Relaxed structures: Fm-3m Pt(111) on Pnma BiCuS2(001)

11 cells of Pt(111) on 3 of BiCuS2(001), with [2-31] along [1-10]; the film is strained by +1.7% and −3.9% in the plane and +1.5% along its normal. The learned potential PET-MAD placed the film on the substrate, for up to three pairs of terminations. DFT then relaxed up to 6 Å on each side of the interface, with the rest of the substrate held and the rest of the film rigid, and the same atoms of each slab alone.

The interface (Bi24Cu24Pt66S48), relaxed in r2SCAN+rVV10:
162
Lattice="3.8918 6.1787 0 -7.7835 6.1787 0 0 0 53.76" pbc="T T F"
S -4.865 5.334 6.672
S -0.973 5.334 6.672
S 2.918 5.334 6.672
Cu -0.971 1.258 7.367
Cu -4.863 7.437 7.367
Cu -0.971 7.437 7.367
S 0.976 2.244 7.847
S -2.916 8.422 7.847
S 0.976 8.423 7.847
Bi -2.92 4.765 8.37
Bi 0.972 4.765 8.37
Bi -2.92 10.944 8.37
Bi -0.976 1.469 10.348
Bi -4.868 7.648 10.348
Bi -0.976 7.648 10.348
S -4.865 3.982 10.824
S -0.973 3.983 10.824
S -4.865 10.161 10.824
Cu -2.919 4.657 11.885
Cu 0.973 4.658 11.885
Cu -2.919 10.836 11.885
S -6.811 6.933 12
S -2.919 6.933 12
S 0.973 6.933 12
S -2.919 3.844 14.017
S 0.973 3.844 14.017
S -2.919 10.022 14.017
Cu 0.973 1.568 14.132
Cu -2.919 7.747 14.132
Cu 0.973 7.747 14.132
S -0.973 0.854 15.182
S -4.865 7.033 15.182
S -0.973 7.033 15.182
Bi -4.865 4.52 15.715
Bi -0.973 4.52 15.715
Bi -4.865 10.699 15.715
Bi 0.973 1.659 17.494
Bi -2.919 7.837 17.494
Bi 0.973 7.837 17.494
S -2.919 5.324 18.027
S 0.973 5.324 18.027
S -2.919 11.503 18.027
Cu -4.865 4.611 19.077
Cu -0.973 4.611 19.077
Cu -4.865 10.789 19.077
S -0.973 2.335 19.192
S -4.865 8.514 19.192
S -0.973 8.514 19.192
S -4.865 5.424 21.209
S -0.973 5.424 21.209
S 2.919 5.424 21.209
Cu -0.973 1.521 21.324
Cu -4.865 7.7 21.324
Cu -0.973 7.7 21.324
S 0.973 2.235 22.375
S -2.919 8.414 22.375
S 0.973 8.414 22.375
Bi -2.919 4.748 22.907
Bi 0.973 4.748 22.907
Bi -2.919 10.927 22.907
Bi -0.973 1.431 24.686
Bi -4.865 7.609 24.686
Bi -0.973 7.609 24.686
S -4.865 3.944 25.219
S -0.973 3.944 25.219
S -4.865 10.122 25.219
Cu -2.919 4.657 26.269
Cu 0.973 4.658 26.269
Cu -2.919 10.836 26.269
S -6.811 6.933 26.384
S -2.919 6.933 26.384
S 0.973 6.933 26.384
S -2.919 3.844 28.401
S 0.973 3.844 28.401
S -2.919 10.022 28.401
Cu 0.973 1.568 28.516
Cu -2.919 7.747 28.516
Cu 0.973 7.747 28.516
S -0.975 0.854 29.543
S -0.963 7.017 29.532
S -4.866 7.037 29.554
Bi -4.859 4.495 30.096
Bi -0.976 4.489 30.109
Bi -4.867 10.689 30.075
Bi 1.062 1.745 31.812
Bi -2.773 7.844 31.78
Bi 1.061 7.855 31.926
S -2.902 11.568 32.288
S -2.912 5.311 32.373
S 0.919 5.284 32.373
Cu 2.984 4.905 33.439
Cu -4.952 5.048 33.542
Cu -1.011 5.015 33.61
S -4.734 8.513 33.575
S -0.965 8.624 33.623
S -0.875 1.871 33.918
Pt 2.565 6.46 35.53
Pt -4.547 7.048 35.458
Pt -1.719 3.292 35.559
Pt 0.455 4.869 35.649
Pt -6.643 5.333 35.59
Pt 0.095 7.666 35.574
Pt -4.882 9.818 35.643
Pt 0.779 2.02 35.704
Pt -2.052 6.03 35.709
Pt -2.366 8.787 35.672
Pt -4.141 4.335 35.781
Pt 2.069 5.075 37.86
Pt -5.026 5.69 37.925
Pt 1.686 7.858 37.866
Pt 0.271 0.566 37.958
Pt -0.065 3.384 37.977
Pt -2.525 4.463 37.973
Pt -0.434 6.192 37.955
Pt -2.921 7.33 37.953
Pt -5.398 8.443 37.965
Pt -0.779 8.991 38.014
Pt -3.241 10.135 37.954
Pt -0.654 1.914 40.205
Pt -3.12 3.02 40.233
Pt 1.476 3.612 40.233
Pt -1.006 4.721 40.227
Pt -3.481 5.841 40.208
Pt 1.126 6.4 40.185
Pt -5.954 6.975 40.224
Pt -1.356 7.521 40.233
Pt -3.824 8.662 40.213
Pt -1.712 10.356 40.227
Pt -4.196 11.465 40.204
Pt 0.877 2.128 42.479
Pt -1.599 3.251 42.479
Pt -4.076 4.375 42.479
Pt 0.523 4.936 42.479
Pt -6.552 5.498 42.479
Pt -1.953 6.06 42.479
Pt 2.646 6.621 42.479
Pt -4.43 7.183 42.479
Pt 0.17 7.745 42.479
Pt -2.307 8.868 42.479
Pt -4.783 9.992 42.479
Pt 0.298 0.63 44.761
Pt -2.178 1.753 44.761
Pt -0.055 3.438 44.761
Pt -2.532 4.562 44.761
Pt 2.067 5.123 44.761
Pt -5.008 5.685 44.761
Pt -0.409 6.247 44.761
Pt -2.886 7.37 44.761
Pt -5.362 8.494 44.761
Pt -0.763 9.055 44.761
Pt -3.24 10.179 44.761
Pt -0.638 1.939 47.084
Pt -3.115 3.062 47.084
Pt 1.485 3.624 47.084
Pt -0.992 4.747 47.084
Pt -3.468 5.87 47.084
Pt 1.131 6.432 47.084
Pt -5.945 6.994 47.084
Pt -1.346 7.556 47.084
Pt -3.822 8.679 47.084
Pt -1.7 10.364 47.084
Pt -4.176 11.487 47.084

The strained slab of Fm-3m Pt(111) alone (Pt66), relaxed in r2SCAN+rVV10:
66
Lattice="3.8918 6.1787 0 -7.7835 6.1787 0 0 0 25.6" pbc="T T F"
Pt 0.87 2.022 7.132
Pt -1.606 3.145 7.132
Pt -4.083 4.269 7.131
Pt 0.516 4.831 7.131
Pt -6.56 5.392 7.131
Pt -1.96 5.954 7.132
Pt 2.639 6.516 7.132
Pt -4.437 7.077 7.132
Pt 0.162 7.639 7.131
Pt -2.314 8.762 7.131
Pt -4.791 9.886 7.132
Pt -0.009 3.345 9.428
Pt -2.485 4.469 9.428
Pt 2.114 5.03 9.428
Pt -4.962 5.592 9.428
Pt -0.362 6.154 9.428
Pt -7.438 6.715 9.428
Pt -2.839 7.278 9.428
Pt 1.76 7.839 9.428
Pt -5.316 8.401 9.428
Pt -0.716 8.963 9.428
Pt -3.193 10.086 9.428
Pt -0.58 1.863 11.685
Pt -3.056 2.986 11.685
Pt 1.543 3.548 11.685
Pt -0.933 4.671 11.685
Pt -3.41 5.795 11.685
Pt 1.189 6.356 11.685
Pt -5.887 6.918 11.685
Pt -1.287 7.48 11.685
Pt -3.764 8.603 11.685
Pt -1.641 10.288 11.685
Pt -4.118 11.411 11.685
Pt 0.967 2.064 13.94
Pt -1.51 3.187 13.94
Pt -3.987 4.311 13.94
Pt 0.613 4.872 13.94
Pt -6.463 5.434 13.94
Pt -1.864 5.996 13.94
Pt 2.736 6.557 13.94
Pt -4.34 7.119 13.94
Pt 0.259 7.681 13.94
Pt -2.218 8.804 13.94
Pt -4.694 9.928 13.94
Pt -2.089 1.689 16.222
Pt 0.034 3.374 16.222
Pt -2.443 4.498 16.222
Pt 2.157 5.059 16.222
Pt -4.919 5.621 16.222
Pt -0.32 6.183 16.222
Pt -7.396 6.745 16.222
Pt -2.796 7.306 16.222
Pt -5.273 8.43 16.222
Pt -0.674 8.991 16.222
Pt -3.15 10.115 16.222
Pt -0.549 1.874 18.545
Pt -3.026 2.998 18.545
Pt 1.574 3.56 18.545
Pt -0.903 4.683 18.545
Pt -3.379 5.806 18.545
Pt 1.22 6.368 18.545
Pt -5.856 6.93 18.545
Pt -1.256 7.491 18.545
Pt -3.733 8.615 18.545
Pt -1.61 10.3 18.545
Pt -4.087 11.423 18.545
